Relaxed structures: P4/mmm MnGa(110) on P-3m1 CaMg2Bi2(0001)

2 cells of MnGa(110) on 3 of CaMg2Bi2(0001), with [1-1-2] along [1-100]; the film is strained by +4.8% and −2.5% in the plane and −1.3% along its normal. The learned potential PET-MAD placed the film on the substrate, for up to three pairs of terminations. DFT then relaxed up to 6 Å on each side of the interface, with the rest of the substrate held and the rest of the film rigid, and the same atoms of each slab alone.

The interface (18 Bi, 9 Ca, 24 Ga, 18 Mg and 24 Mn atoms), relaxed in r2SCAN+rVV10:
93
Lattice="0 8.1997 0 -7.1012 -4.0998 0 0 0 46.08" pbc="T T F"
Mg -4.735 -2.73 6.754
Mg -2.368 1.37 6.754
Mg -0.001 5.47 6.754
Bi -7.1 -1.364 7.373
Bi -2.366 -1.364 7.373
Bi -4.733 2.736 7.373
Ca -4.729 0.002 9.342
Ca -7.096 4.101 9.342
Ca -2.362 4.101 9.342
Bi -4.734 -2.733 11.201
Bi -2.367 1.367 11.201
Bi 0 5.466 11.201
Mg -2.367 -1.367 12.194
Mg -4.734 2.733 12.194
Mg 0 2.733 12.194
Mg -4.734 -2.733 14.164
Mg -2.367 1.367 14.164
Mg 0 5.466 14.164
Bi -2.367 -1.367 15.157
Bi -4.734 2.733 15.157
Bi 0 2.733 15.157
Ca -4.734 0 17.004
Ca 0 0 17.004
Ca -2.367 4.1 17.004
Bi -4.734 -2.733 18.852
Bi -2.367 1.367 18.852
Bi 0 5.466 18.852
Mg -2.367 -1.367 19.845
Mg -4.734 2.733 19.845
Mg 0 2.733 19.845
Mg -4.734 -2.733 21.814
Mg -2.367 1.367 21.814
Mg 0 5.466 21.814
Bi -4.75 2.724 22.805
Bi -0.01 2.742 22.802
Bi -2.362 6.823 22.807
Ca -4.667 -0.047 24.633
Ca -0.026 0.097 24.627
Ca -2.493 4.019 24.652
Bi -0.065 5.449 26.046
Bi -4.801 -2.768 26.631
Bi -2.444 1.369 26.865
Mg -7.096 -1.175 27.267
Mg -2.283 6.679 27.282
Mg -5.097 2.582 27.429
Mn -0.011 5.311 29.383
Mn -5.274 -1.895 29.5
Mn -1.765 0.181 29.607
Ga -4.506 0.683 29.671
Mn -3.479 3.25 29.688
Ga -6.221 3.732 29.719
Ga -0.8 2.776 29.785
Ga -2.59 5.821 29.78
Ga -6.218 -0.324 31.625
Ga -2.648 1.687 31.625
Ga -4.441 4.795 31.609
Ga -0.865 6.804 31.613
Mn -7.074 -2.907 31.651
Mn -3.57 -0.83 31.654
Mn -5.312 2.208 31.704
Mn -1.756 4.259 31.692
Mn -5.322 -1.901 33.624
Mn -1.789 0.169 33.617
Ga -4.454 0.669 33.606
Ga -0.877 2.72 33.598
Mn -3.548 3.244 33.611
Ga -6.226 3.749 33.599
Mn -0.016 5.289 33.647
Ga -2.663 5.809 33.59
Mn -3.556 -0.861 35.557
Ga -6.218 -0.349 35.557
Mn -0.005 1.188 35.557
Ga -2.668 1.701 35.557
Mn -5.331 2.213 35.557
Mn -1.78 4.263 35.557
Ga -4.443 4.776 35.557
Ga -0.893 6.826 35.557
Mn -5.331 -1.886 37.488
Mn -1.78 0.164 37.488
Ga -4.443 0.676 37.488
Ga -0.893 2.726 37.488
Mn -3.556 3.238 37.488
Ga -6.218 3.751 37.488
Mn -0.005 5.288 37.488
Ga -2.668 5.801 37.488
Mn -3.556 -0.861 39.419
Ga -6.218 -0.349 39.419
Mn -0.005 1.188 39.419
Ga -2.668 1.701 39.419
Mn -5.331 2.213 39.419
Mn -1.78 4.263 39.419
Ga -4.443 4.776 39.419
Ga -0.893 6.826 39.419

The strained slab of P4/mmm MnGa(110) alone (24 Ga and 24 Mn atoms), relaxed in r2SCAN+rVV10:
48
Lattice="0 8.1997 0 -7.1012 -4.0998 0 0 0 23.04" pbc="T T F"
Mn -5.344 -1.886 6.584
Mn -1.794 0.164 6.584
Ga -4.457 0.677 6.591
Ga -0.906 2.727 6.591
Mn -3.569 3.239 6.584
Ga -6.232 3.752 6.591
Mn -0.018 5.289 6.584
Ga -2.681 5.802 6.591
Mn -3.569 -0.861 8.626
Ga -6.232 -0.348 8.578
Mn -0.018 1.189 8.626
Ga -2.681 1.702 8.578
Mn -5.344 2.214 8.626
Mn -1.794 4.264 8.626
Ga -4.457 4.777 8.578
Ga -0.906 6.827 8.578
Mn -5.344 -1.885 10.576
Mn -1.794 0.164 10.576
Ga -4.456 0.677 10.555
Ga -0.906 2.727 10.555
Mn -3.569 3.239 10.576
Ga -6.232 3.752 10.555
Mn -0.018 5.289 10.576
Ga -2.681 5.802 10.555
Mn -3.569 -0.861 12.485
Ga -6.232 -0.348 12.485
Mn -0.018 1.189 12.485
Ga -2.681 1.702 12.485
Mn -5.344 2.214 12.485
Mn -1.794 4.264 12.485
Ga -4.457 4.777 12.485
Ga -0.906 6.827 12.485
Mn -5.344 -1.886 14.416
Mn -1.794 0.164 14.416
Ga -4.457 0.677 14.416
Ga -0.906 2.727 14.416
Mn -3.569 3.239 14.416
Ga -6.232 3.752 14.416
Mn -0.018 5.289 14.416
Ga -2.681 5.802 14.416
Mn -3.569 -0.861 16.347
Ga -6.232 -0.348 16.347
Mn -0.018 1.189 16.347
Ga -2.681 1.702 16.347
Mn -5.344 2.214 16.347
Mn -1.794 4.264 16.347
Ga -4.457 4.777 16.347
Ga -0.906 6.827 16.347
